Relaxed point defects in OPrI (P4/nmm)

Each is one defect in a periodic cell, named by the atoms that it adds and removes. Nearby atoms may have rearranged, and its site needn't be the most stable one. Unless it was free, the lattice is the bulk crystal's, which may come from another functional.

Pr in place of one O atom (I16O15Pr17, charge +4, atomic moments summing to 0.4 μB), loosely relaxed in r2SCAN+rVV10:
48
Lattice="-8.2148 -8.2148 0 8.2148 -8.2148 0 0 -8.2148 9.2023" pbc="T T T"
Pr 1.02 -15.402 0.583
Pr 1.05 -11.273 1.042
Pr 1.049 -3.102 1.04
Pr -3.073 -11.297 1.086
Pr 5.143 -11.292 1.085
Pr -2.947 -7.187 1.148
Pr 5.15 -7.187 1.064
Pr 1.072 -7.187 1.188
I 3.089 -13.383 2.902
I -5.128 -9.209 2.901
I -0.987 -17.442 2.962
I -0.986 -13.365 2.963
I -5.072 -13.298 2.996
I -1.034 -9.283 3.007
I 3.143 -9.291 2.99
I -1.025 -5.096 3.003
Pr 1.061 -15.4 3.93
I 1.041 -19.339 5.991
I 5.011 -15.403 5.998
I 1.042 -11.464 5.996
I -3.044 -11.29 5.989
I 5.173 -11.307 5.986
I -3.006 -15.399 6.079
I 1.114 -7.186 6.084
I 0.998 -15.404 6.754
Pr -5.07 -17.621 7.718
Pr -5.071 -13.184 7.718
Pr -1.053 -21.503 7.799
Pr -1.054 -9.299 7.799
Pr -1.074 -17.493 8.027
Pr 3.15 -17.474 8.004
Pr -1.073 -13.311 8.026
Pr 3.151 -13.33 8.002
O 1.09 -21.512 8.92
O 7.171 -15.401 8.948
O 1.09 -9.291 8.919
O -1.032 -19.535 9.121
O 3.122 -19.52 9.098
O 5.197 -17.466 9.119
O -3.165 -17.411 9.128
O -3.165 -13.393 9.126
O 5.197 -13.337 9.119
O -1.032 -11.269 9.118
O 3.122 -11.285 9.098
O 1.043 -17.456 9.161
O -1.007 -15.402 9.195
O 3.118 -15.402 9.168
O 1.043 -13.348 9.158

Pr in place of one O atom (I16O15Pr17, charge -2, atomic moments summing to 0.5 μB), loosely relaxed in r2SCAN+rVV10:
48
Lattice="-8.2148 -8.2148 0 8.2148 -8.2148 0 0 -8.2148 9.2023" pbc="T T T"
O -3.134 -13.348 0.076
O -5.131 -11.34 0.083
O -1.005 -11.227 0.074
O 3.086 -11.25 0.081
O -3.023 -9.172 0.097
O 1.048 -9.228 0.101
O 5.081 -9.242 0.076
O -0.953 -7.188 0.113
O 3.082 -7.188 0.087
O -3.022 -5.203 0.097
O 1.048 -5.148 0.103
O -1.005 -3.148 0.075
Pr 1.049 -11.384 1.175
Pr -3.075 -11.271 1.218
Pr 5.14 -11.319 1.219
Pr 5.226 -7.187 1.168
Pr 1.048 -2.991 1.176
Pr 1.077 -15.401 1.346
Pr -3.036 -7.187 1.346
Pr 1.068 -7.188 1.323
I -4.936 -13.169 3.045
I 3.277 -9.419 3.043
I -0.981 -17.428 3.096
I -0.979 -13.372 3.093
I 3.079 -13.379 3.12
I -1.149 -9.439 3.072
I -5.14 -9.206 3.115
I -1.145 -4.939 3.075
I 1.097 -7.189 4.574
I 1.042 -19.52 6.207
I -3.089 -15.403 6.216
I 1.032 -15.403 6.204
I 5.12 -15.402 6.189
I -3.059 -11.322 6.157
I 1.043 -11.289 6.207
I 5.157 -11.265 6.161
Pr -7.215 -15.402 7.419
Pr -1.149 -21.438 8.044
Pr -4.997 -17.556 8.022
Pr -4.995 -13.249 8.022
Pr -1.148 -9.366 8.045
Pr -0.989 -17.407 8.126
Pr 3.06 -17.439 8.109
Pr -0.989 -13.397 8.127
Pr 3.059 -13.365 8.11
O 1.056 -21.63 9.14
O -7.16 -17.389 9.142
O 7.218 -15.402 9.116

Pr in place of one I atom (I15O16Pr17, charge +2), loosely relaxed in r2SCAN+rVV10:
48
Lattice="-8.2148 -8.2148 0 8.2148 -8.2148 0 0 -8.2148 9.2023" pbc="T T T"
O -3.055 -13.349 0.049
O -5.131 -11.269 0.045
O -1.023 -11.316 0.046
O -3.101 -9.24 0.041
O -3.102 -5.135 0.049
O 3.083 -11.319 0.05
O 1.032 -9.237 0.139
O 5.159 -9.241 0.052
O -1.015 -7.188 0.144
O 3.084 -7.188 0.136
O 1.032 -5.139 0.14
O -1.023 -3.057 0.052
Pr 1.026 -15.402 1.002
Pr -3.078 -11.294 1.202
Pr 1.028 -11.312 1.209
Pr 5.137 -11.294 1.206
Pr -3.095 -7.189 1.202
Pr 5.152 -7.186 1.212
Pr 1.032 -3.064 1.207
Pr 1.031 -7.189 1.337
I -0.974 -17.413 3.056
I -0.976 -13.394 3.054
I 3.027 -13.413 3.071
I -5.079 -13.292 3.138
I -1.077 -9.285 3.135
I 3.137 -9.294 3.138
I -5.19 -9.175 3.065
I -1.07 -5.093 3.131
Pr 0.987 -15.405 4.778
I -2.625 -15.4 6.038
I 1.027 -19.109 6.073
I 4.737 -15.402 6.067
I 1.024 -11.698 6.065
I 1.032 -7.19 6.09
I -3.079 -11.296 6.185
I 5.14 -11.288 6.182
Pr -1.058 -21.531 7.994
Pr -5.1 -17.492 7.99
Pr -5.099 -13.312 7.993
Pr -1.058 -9.274 7.995
Pr -0.997 -17.433 8.153
Pr 3.065 -17.434 8.151
Pr -0.999 -13.37 8.158
Pr 3.064 -13.371 8.15
O 1.03 -21.526 9.099
O -5.096 -15.402 9.097
O 7.151 -15.402 9.1
O 1.031 -9.278 9.098

Pr in place of one I atom (I15O16Pr17, charge +4), relaxed in r2SCAN+rVV10:
48
Lattice="-8.2148 -8.2148 0 8.2148 -8.2148 0 0 -8.2148 9.2023" pbc="T T T"
O -3.041 -13.345 0.077
O -5.129 -11.251 0.07
O -1.032 -11.337 0.074
O 3.087 -11.34 0.072
O -3.124 -9.249 0.066
O 1.031 -9.226 0.132
O 5.174 -9.246 0.078
O -1.007 -7.188 0.13
O 3.066 -7.188 0.128
O 1.03 -5.151 0.128
O -3.124 -5.127 0.065
O -1.032 -3.04 0.072
Pr 1.026 -15.403 0.806
Pr 1.026 -11.309 1.22
Pr -3.095 -7.188 1.212
Pr 5.144 -7.188 1.225
Pr 1.026 -3.068 1.218
Pr -3.083 -11.295 1.255
Pr 5.133 -11.297 1.255
Pr 1.028 -7.188 1.379
I -0.901 -17.333 2.964
I -0.902 -13.473 2.964
I 2.956 -13.476 2.962
I -5.262 -9.107 2.961
I -1.093 -5.08 3.149
I -5.073 -13.276 3.154
I -1.096 -9.297 3.15
I 3.139 -9.312 3.153
Pr 1.033 -15.399 4.763
I 1.027 -18.609 5.962
I -2.167 -15.407 5.955
I 4.226 -15.402 5.963
I 1.026 -12.193 5.963
I 1.018 -7.191 6.073
I -3.076 -11.298 6.168
I 5.138 -11.294 6.168
Pr -1.081 -21.51 7.977
Pr -5.081 -17.511 7.969
Pr -5.081 -13.294 7.969
Pr -1.082 -9.296 7.976
Pr -1.043 -17.476 8.234
Pr 3.102 -17.478 8.231
Pr -1.044 -13.331 8.231
Pr 3.102 -13.328 8.229
O 1.026 -21.494 9.015
O -5.065 -15.402 9.011
O 7.117 -15.403 9.016
O 1.026 -9.311 9.013

Pr in place of one I atom (I15O16Pr17, charge -2, atomic moments summing to 0.9 μB), loosely relaxed in r2SCAN+rVV10:
48
Lattice="-8.2148 -8.2148 0 8.2148 -8.2148 0 0 -8.2148 9.2023" pbc="T T T"
O -3.052 -13.356 0.023
O -5.154 -11.267 0.004
O 3.06 -11.324 0.005
O 5.163 -9.233 0.024
O 0.99 -5.113 0.049
O 0.99 -9.262 0.05
O -1.074 -7.188 0.061
O 3.125 -7.187 0.109
Pr -3.089 -11.298 1.123
Pr 5.126 -11.292 1.123
Pr 1.022 -7.188 1.132
Pr 1.007 -15.403 1.214
Pr 1.009 -11.299 1.156
Pr -3.108 -7.187 1.156
Pr 5.159 -7.187 1.196
Pr 1.009 -3.077 1.155
I 3.111 -13.316 3.026
I -5.101 -9.274 3.023
I -0.98 -17.438 3.115
I -0.98 -13.369 3.121
I -5.135 -13.331 3.072
I 3.079 -9.257 3.073
I -1.05 -9.248 3.062
I -1.05 -5.125 3.063
Pr 1.67 -15.411 5.127
I 0.986 -19.491 6.142
I -3.143 -15.405 6.142
I 5.045 -15.404 6.127
I 0.983 -11.311 6.141
I 0.98 -7.189 6.125
I -3.108 -11.294 6.156
I 5.106 -11.297 6.155
Pr -1.041 -21.558 8.017
Pr -5.159 -17.457 8.024
Pr -0.999 -17.384 7.99
Pr 3.029 -17.388 8.012
Pr -0.999 -13.422 7.989
Pr 3.028 -13.418 8.011
Pr -5.159 -13.348 8.024
Pr -1.041 -9.246 8.018
O 1.001 -21.546 9.189
O -1.033 -19.514 9.189
O -3.107 -17.446 9.185
O -5.142 -15.403 9.192
O 7.161 -15.402 9.16
O -3.106 -13.358 9.185
O -1.033 -11.292 9.189
O 1.001 -9.259 9.189

Pr in place of one I atom (I15O16Pr17, charge -4), relaxed in r2SCAN+rVV10:
48
Lattice="-8.2148 -8.2148 0 8.2148 -8.2148 0 0 -8.2148 9.2023" pbc="T T T"
O -3.06 -13.336 0.024
O 3.085 -11.343 0.044
O -1.068 -7.173 0.039
O -1.022 -3.08 0.01
O 1.006 -1.023 0.011
O 0.991 -9.285 0.063
O 5.189 -9.246 0.085
O 3.131 -7.159 0.135
O 1.009 -5.098 0.056
Pr -3.085 -11.274 1.074
Pr -3.102 -7.193 1.133
Pr 1.029 -7.194 1.103
Pr 1.003 -15.381 1.22
Pr 1.01 -11.31 1.171
Pr 5.134 -11.309 1.159
Pr 5.167 -7.163 1.204
Pr 1.023 -3.069 1.158
I -4.998 -9.323 2.937
I -1.037 -9.212 3.044
I -0.959 -17.374 3.139
I 3.014 -13.421 3.118
I -5.151 -13.324 3.069
I -1.049 -13.293 3.071
I 3.066 -9.274 3.081
I -1.061 -5.12 3.072
Pr 1.594 -15.945 5.187
I 1.084 -19.345 6.101
I -3.173 -15.37 6.115
I 5.119 -11.308 6.118
I 0.958 -11.23 6.143
I 0.924 -7.126 6.131
I 4.947 -15.446 6.154
I -3.094 -11.273 6.182
Pr -0.96 -13.425 7.949
Pr -1.055 -21.539 8.012
Pr -5.166 -17.434 8.01
Pr -0.959 -17.376 7.976
Pr 3.051 -17.403 8.031
Pr 3.025 -13.429 8.012
Pr -5.145 -13.327 8.031
Pr -1.046 -9.233 8.052
O -3.117 -17.414 9.117
O 1.002 -21.536 9.173
O -1.015 -19.521 9.18
O -5.149 -15.39 9.184
O 7.17 -15.372 9.173
O -3.093 -13.348 9.196
O 3.045 -11.264 9.161

Pr in place of one I atom (I15O16Pr17, charge +3, atomic moments summing to 0.4 μB), loosely relaxed in r2SCAN+rVV10:
48
Lattice="-8.2148 -8.2148 0 8.2148 -8.2148 0 0 -8.2148 9.2023" pbc="T T T"
O -5.131 -11.261 0.049
O -3.114 -9.246 0.047
O -3.114 -5.129 0.047
O -3.049 -13.346 0.054
O -1.031 -11.327 0.054
O 3.084 -11.33 0.057
O 1.028 -9.231 0.123
O 5.167 -9.244 0.058
O -1.013 -7.188 0.119
O 3.072 -7.187 0.121
O 1.028 -5.145 0.118
O -1.03 -3.049 0.051
Pr 1.025 -15.403 0.91
Pr -3.083 -11.295 1.227
Pr 1.024 -11.311 1.209
Pr 5.135 -11.295 1.228
Pr -3.096 -7.188 1.2
Pr 5.148 -7.187 1.212
Pr 1.026 -3.065 1.205
Pr 1.027 -7.187 1.345
I -0.944 -17.379 3.005
I -0.95 -13.43 3.007
I 2.998 -13.436 3.006
I -5.215 -9.15 3.009
I -5.087 -13.29 3.137
I -1.083 -9.284 3.131
I 3.131 -9.3 3.14
I -1.079 -5.093 3.136
Pr 1.02 -15.402 4.792
I 1.034 -18.861 6.004
I -2.393 -15.404 5.976
I 4.462 -15.401 5.976
I 1.03 -11.95 6.002
I 1.023 -7.189 6.07
I -3.08 -11.302 6.168
I 5.137 -11.294 6.166
Pr -1.07 -21.52 7.979
Pr -5.092 -17.499 7.974
Pr -5.094 -13.302 7.977
Pr -1.071 -9.284 7.978
Pr -1.028 -17.46 8.185
Pr 3.086 -17.462 8.188
Pr -1.029 -13.345 8.183
Pr 3.086 -13.345 8.183
O -5.086 -15.401 9.048
O 1.026 -9.29 9.048
O 1.025 -21.514 9.051
O 7.137 -15.402 9.05

Pr in place of one I atom (I15O16Pr17, charge +1, atomic moments summing to 0.5 μB), loosely relaxed in r2SCAN+rVV10:
48
Lattice="-8.2148 -8.2148 0 8.2148 -8.2148 0 0 -8.2148 9.2023" pbc="T T T"
O -3.071 -13.348 0.005
O -5.135 -11.277 0.025
O -1.017 -11.315 0.032
O -3.095 -9.237 0.037
O -3.081 -5.128 0.022
O -1.027 -3.066 0.023
O 3.079 -11.32 0.059
O 1.023 -9.249 0.106
O 5.154 -9.236 0.053
O -1.018 -7.17 0.068
O 3.078 -7.17 0.075
O 1.021 -5.126 0.052
Pr 1.014 -15.374 1.081
Pr -3.073 -11.308 1.169
Pr 1.02 -11.307 1.222
Pr 5.143 -11.302 1.188
Pr -3.073 -7.174 1.181
Pr 5.134 -7.167 1.192
Pr 1.025 -3.079 1.173
Pr 1.025 -7.175 1.251
I -5.091 -9.272 3.028
I -0.995 -17.437 3.075
I -0.969 -13.405 3.145
I 3.016 -13.432 3.139
I -5.107 -13.313 3.098
I -1.054 -9.264 3.102
I 3.119 -9.271 3.108
I -1.054 -5.1 3.105
Pr 1.223 -15.785 4.952
I 1.044 -19.226 6.08
I -2.936 -15.41 6.137
I 4.869 -15.434 6.107
I 1.007 -7.116 6.128
I -3.088 -11.302 6.175
I 1.026 -11.299 6.164
I 5.143 -11.291 6.171
Pr -1.047 -21.536 8
Pr -5.124 -17.46 8.019
Pr -0.993 -13.361 8.042
Pr -5.111 -13.328 8.018
Pr -1.039 -9.252 8.013
Pr -1.003 -17.428 8.102
Pr 3.063 -17.444 8.134
Pr 3.04 -13.354 8.051
O 7.158 -15.382 9.148
O 1.022 -21.524 9.151
O -5.115 -15.386 9.172
O 1.02 -9.24 9.185

Pr in place of one I atom (I15O16Pr17, charge -1, atomic moments summing to 1.3 μB), relaxed in r2SCAN+rVV10:
48
Lattice="-8.2148 -8.2148 0 8.2148 -8.2148 0 0 -8.2148 9.2023" pbc="T T T"
O -3.058 -13.355 0.013
O -5.15 -11.265 0.011
O 3.066 -11.326 0.015
O 5.158 -9.235 0.018
O -1.058 -7.187 0.04
O 0.998 -5.112 0.048
O 0.998 -9.264 0.051
O 3.106 -7.186 0.074
Pr -3.084 -11.3 1.136
Pr 5.13 -11.291 1.139
Pr 1.021 -7.188 1.148
Pr 1.016 -15.402 1.17
Pr 1.011 -11.301 1.171
Pr -3.096 -7.188 1.153
Pr 5.143 -7.186 1.185
Pr 1.012 -3.075 1.168
I -5.106 -9.262 3.04
I -0.972 -17.435 3.117
I -0.976 -13.371 3.115
I -5.13 -13.328 3.07
I 3.098 -13.335 3.056
I 3.089 -9.256 3.071
I -1.056 -9.249 3.064
I -1.055 -5.125 3.063
Pr 1.587 -15.442 5.071
I 0.993 -19.454 6.14
I -3.1 -15.403 6.142
I 4.972 -15.404 6.109
I 0.988 -11.33 6.141
I 0.977 -7.183 6.124
I -3.107 -11.291 6.165
I 5.109 -11.299 6.161
Pr -1.04 -21.555 8.013
Pr -5.149 -17.461 8.016
Pr -1.002 -17.408 8.01
Pr 3.034 -17.422 8.031
Pr -1.001 -13.395 8.007
Pr 3.032 -13.384 8.027
Pr -5.148 -13.342 8.017
Pr -1.04 -9.248 8.015
O 1.008 -21.55 9.183
O -1.03 -19.516 9.196
O -3.098 -17.452 9.189
O -5.137 -15.401 9.18
O 7.163 -15.401 9.168
O -3.097 -13.352 9.19
O -1.031 -11.291 9.197
O 1.007 -9.254 9.184
